Relaxed structures: CaAl2S2Se2

One point defect at a time was put into CaAl2S2Se2: Al vacancy; Ca vacancy; Al interstitial. The perfect cell has 56 atoms. Its lattice was held, and the atoms relaxed.

CaAl2S2Se2 (Cccm), relaxed in r2SCAN:
{"group": "Cccm", "cell": {"a": 6.096, "b": 10.326, "c": 10.56}, "sites": [["Al", "8l", 0.0075, 0.2639, 0.5], ["Ca", "4a", 0, 0, 0.25], ["S", "8l", 0.227, 0.0849, 0.5], ["Se", "8k", 0.25, 0.25, 0.1711]]}

CaAl2S2Se2 (Cccm), relaxed in PBEsol:
{"group": "Cccm", "cell": {"a": 6.073, "b": 10.174, "c": 10.341}, "sites": [["Al", "8l", 0.0073, 0.2652, 0.5], ["Ca", "4a", 0, 0, 0.25], ["S", "8l", 0.2251, 0.0812, 0.5], ["Se", "8k", 0.25, 0.25, 0.1758]]}

A neutral Al vacancy in CaAl2S2Se2 (Cccm), 56-atom cell, spin-polarized, relaxed in r2SCAN:
55
Lattice="6.0964 10.3259 0 -6.0964 10.3259 0 6.0964 0 10.5601" pbc="T T T"
Al -0.002 2.816 0
S 1.679 4.293 0
S -1.519 5.846 0
Al -0.083 7.489 0
Al 2.985 7.857 0
S -1.176 9.458 0
S 4.564 9.473 0
S -4.802 11.25 0
S 1.311 11.159 0
Al -3.13 12.748 0
Al 2.967 12.72 0
Al -0.004 13.028 0
S 1.637 14.566 0
S -1.738 16.334 0
Al -0.268 17.96 0
Se 1.747 18.179 1.228
Se 1.499 7.69 1.836
Se -1.558 12.88 1.81
Se 4.533 12.874 1.809
Ca 3.174 15.532 2.429
Ca 6.09 10.375 2.584
Ca 3.028 5.145 2.67
Ca -0.011 10.313 2.659
Se 4.626 7.738 3.441
Se 1.514 2.594 3.489
Se -1.528 7.769 3.474
Se 1.51 12.915 3.454
S 7.501 9.449 5.226
S 1.682 16.386 5.215
Al 3.085 2.453 5.309
S 4.431 4.294 5.292
S 1.682 6.06 5.345
Al 0.059 7.607 5.279
Al 6.155 7.607 5.281
Al 3.031 7.892 5.26
S 1.405 9.449 5.334
S -1.393 11.208 5.299
S 4.703 11.208 5.262
Al 3.085 12.779 5.251
Al -0.054 13.055 5.26
Al 6.043 13.055 5.3
S 4.431 14.619 5.268
Al 3.031 18.218 5.3
Se 4.568 7.769 7.086
Se 1.514 12.92 7.071
Se 7.607 12.915 7.106
Se 4.626 18.064 7.119
Ca 6.086 10.313 7.901
Ca 3.028 15.471 7.891
Ca -0.007 10.375 7.976
Ca 3.174 5.206 8.131
Se 7.595 7.69 8.724
Se 4.533 2.548 8.751
Se 4.538 12.88 8.75
Se 1.747 7.853 9.332

A neutral Al vacancy in CaAl2S2Se2 (Cccm), 56-atom cell, spin-polarized, relaxed in PBEsol:
55
Lattice="6.0731 10.1741 0 -6.0731 10.1741 0 6.0731 0 10.3414" pbc="T T T"
Al -0.15 3.186 0
S 1.79 4.346 0
S -1.399 5.494 0
Al -0.062 7.271 0
Al 3.015 7.714 0
S -1.113 9.284 0
S 4.572 9.362 0
S 1.258 10.928 0
S -4.963 11.237 0
Al -3.166 12.544 0
Al 2.935 12.51 0
Al -0.043 12.827 0
S 1.602 14.371 0
S -1.641 16.059 0
Al -0.187 17.715 0
Se 1.85 17.987 1.228
Se 1.512 7.553 1.843
Se -1.583 12.644 1.821
Se 4.464 12.684 1.837
Ca 3.103 15.263 2.435
Ca 6.076 10.25 2.479
Ca 3.06 5.062 2.617
Ca -0.007 10.148 2.617
Se 4.615 7.626 3.317
Se 1.473 12.724 3.34
Se 1.493 2.57 3.364
Se -1.504 7.63 3.354
Al 3.033 7.79 5.15
S 7.471 9.346 5.103
S 4.677 10.995 5.139
Al 3.051 12.568 5.143
S 1.696 16.11 5.079
Al 3.051 2.394 5.198
S 4.385 4.26 5.188
Al 0.066 7.484 5.18
Al 6.139 7.484 5.162
S 1.398 9.346 5.238
S -1.396 10.995 5.202
Al -0.075 12.864 5.163
Al 5.998 12.864 5.178
S 4.385 14.434 5.154
Al 3.033 17.964 5.192
S 1.696 5.936 5.263
Se 4.569 7.63 6.988
Se 1.493 12.744 6.977
Se 7.546 12.724 7.001
Se 4.615 17.8 7.025
Ca 6.066 10.148 7.724
Ca 3.06 15.236 7.725
Ca 3.103 5.089 7.907
Ca 0.003 10.25 7.862
Se 4.464 2.51 8.504
Se 7.585 7.553 8.499
Se 4.49 12.644 8.52
Se 1.85 7.813 9.114

A neutral Ca vacancy in CaAl2S2Se2 (Cccm), 56-atom cell, spin-polarized, relaxed in r2SCAN:
{"group": "F222", "cell": {"a": 12.193, "b": 20.652, "c": 21.12}, "sites": [["Al", "16k", 0.0042, 0.1323, 0.875], ["Al", "16k", 0.0055, 0.1286, 0.3772], ["Al", "16k", 0.2462, 0.1178, 0.3733], ["Al", "16k", 0.2464, 0.1185, 0.8761], ["Ca", "4a", 0, 0, 0], ["Ca", "4c", 0.25, 0.25, 0.25], ["Ca", "4d", 0.25, 0.25, 0.75], ["Ca", "8g", 0, 0, 0.2503], ["Ca", "8h", 0.25, 0.25, 0.5], ["S", "16k", 0.1133, 0.0429, 0.8747], ["S", "16k", 0.1173, 0.0416, 0.3691], ["S", "16k", 0.1359, 0.2066, 0.3761], ["S", "16k", 0.1359, 0.2079, 0.8747], ["Se", "16k", 0.123, 0.127, 0.211], ["Se", "16k", 0.1249, 0.1256, 0.7093], ["Se", "16k", 0.1255, 0.1243, 0.0403], ["Se", "16k", 0.1258, 0.1264, 0.5391]]}

A neutral Ca vacancy in CaAl2S2Se2 (Cccm), 56-atom cell, spin-polarized, relaxed in PBEsol:
{"group": "F222", "cell": {"a": 12.146, "b": 20.348, "c": 20.683}, "sites": [["Al", "16k", 0.0042, 0.133, 0.8749], ["Al", "16k", 0.0051, 0.1287, 0.378], ["Al", "16k", 0.2463, 0.1171, 0.3735], ["Al", "16k", 0.247, 0.1179, 0.8765], ["Ca", "4a", 0, 0, 0], ["Ca", "4c", 0.25, 0.25, 0.25], ["Ca", "4d", 0.25, 0.25, 0.75], ["Ca", "8g", 0, 0, 0.2501], ["Ca", "8h", 0.25, 0.25, 0.5002], ["S", "16k", 0.1125, 0.0411, 0.8748], ["S", "16k", 0.1166, 0.0395, 0.3702], ["S", "16k", 0.1364, 0.2083, 0.3759], ["S", "16k", 0.137, 0.2097, 0.8747], ["Se", "16k", 0.1232, 0.1267, 0.2134], ["Se", "16k", 0.1243, 0.1255, 0.7113], ["Se", "16k", 0.1253, 0.1245, 0.0379], ["Se", "16k", 0.126, 0.1249, 0.536]]}

A neutral Al interstitial in CaAl2S2Se2 (Cccm), 56-atom cell, spin-polarized, relaxed in r2SCAN:
{"group": "F222", "cell": {"a": 12.193, "b": 20.652, "c": 21.12}, "sites": [["Al", "4b", 0, 0, 0.5], ["Al", "16k", 0.0037, 0.1215, 0.3732], ["Al", "16k", 0.0038, 0.1174, 0.8746], ["Al", "16k", 0.2457, 0.1332, 0.8738], ["Al", "16k", 0.2466, 0.1322, 0.3744], ["Ca", "8e", 0.248, 0, 0], ["Ca", "8f", 0, 0.2474, 0], ["Ca", "8i", 0.25, 0.0001, 0.25], ["Ca", "8j", 0.0019, 0.25, 0.25], ["S", "16k", 0.1115, 0.2075, 0.8744], ["S", "16k", 0.1162, 0.2092, 0.374], ["S", "16k", 0.1338, 0.044, 0.3731], ["S", "16k", 0.1383, 0.0428, 0.8745], ["Se", "16k", 0.1247, 0.1242, 0.2109], ["Se", "16k", 0.1251, 0.1244, 0.0398], ["Se", "16k", 0.1252, 0.1302, 0.5408], ["Se", "16k", 0.1256, 0.1261, 0.7116]]}

A neutral Al interstitial in CaAl2S2Se2 (Cccm), 56-atom cell, spin-polarized, relaxed in PBEsol:
{"group": "F222", "cell": {"a": 12.146, "b": 20.348, "c": 20.683}, "sites": [["Al", "4b", 0, 0, 0.5], ["Al", "16k", 0.0035, 0.1204, 0.3735], ["Al", "16k", 0.0037, 0.1168, 0.8746], ["Al", "16k", 0.2456, 0.1338, 0.8738], ["Al", "16k", 0.2466, 0.1324, 0.3747], ["Ca", "8e", 0.2483, 0, 0], ["Ca", "8f", 0, 0.248, 0], ["Ca", "8i", 0.25, 0.0002, 0.75], ["Ca", "8j", 0.0022, 0.25, 0.25], ["S", "16k", 0.1105, 0.2096, 0.8745], ["S", "16k", 0.115, 0.2106, 0.3745], ["S", "16k", 0.1345, 0.0415, 0.3744], ["S", "16k", 0.1391, 0.0409, 0.8744], ["Se", "16k", 0.1249, 0.1244, 0.0374], ["Se", "16k", 0.125, 0.1241, 0.2132], ["Se", "16k", 0.1254, 0.1261, 0.7139], ["Se", "16k", 0.1256, 0.1286, 0.5381]]}
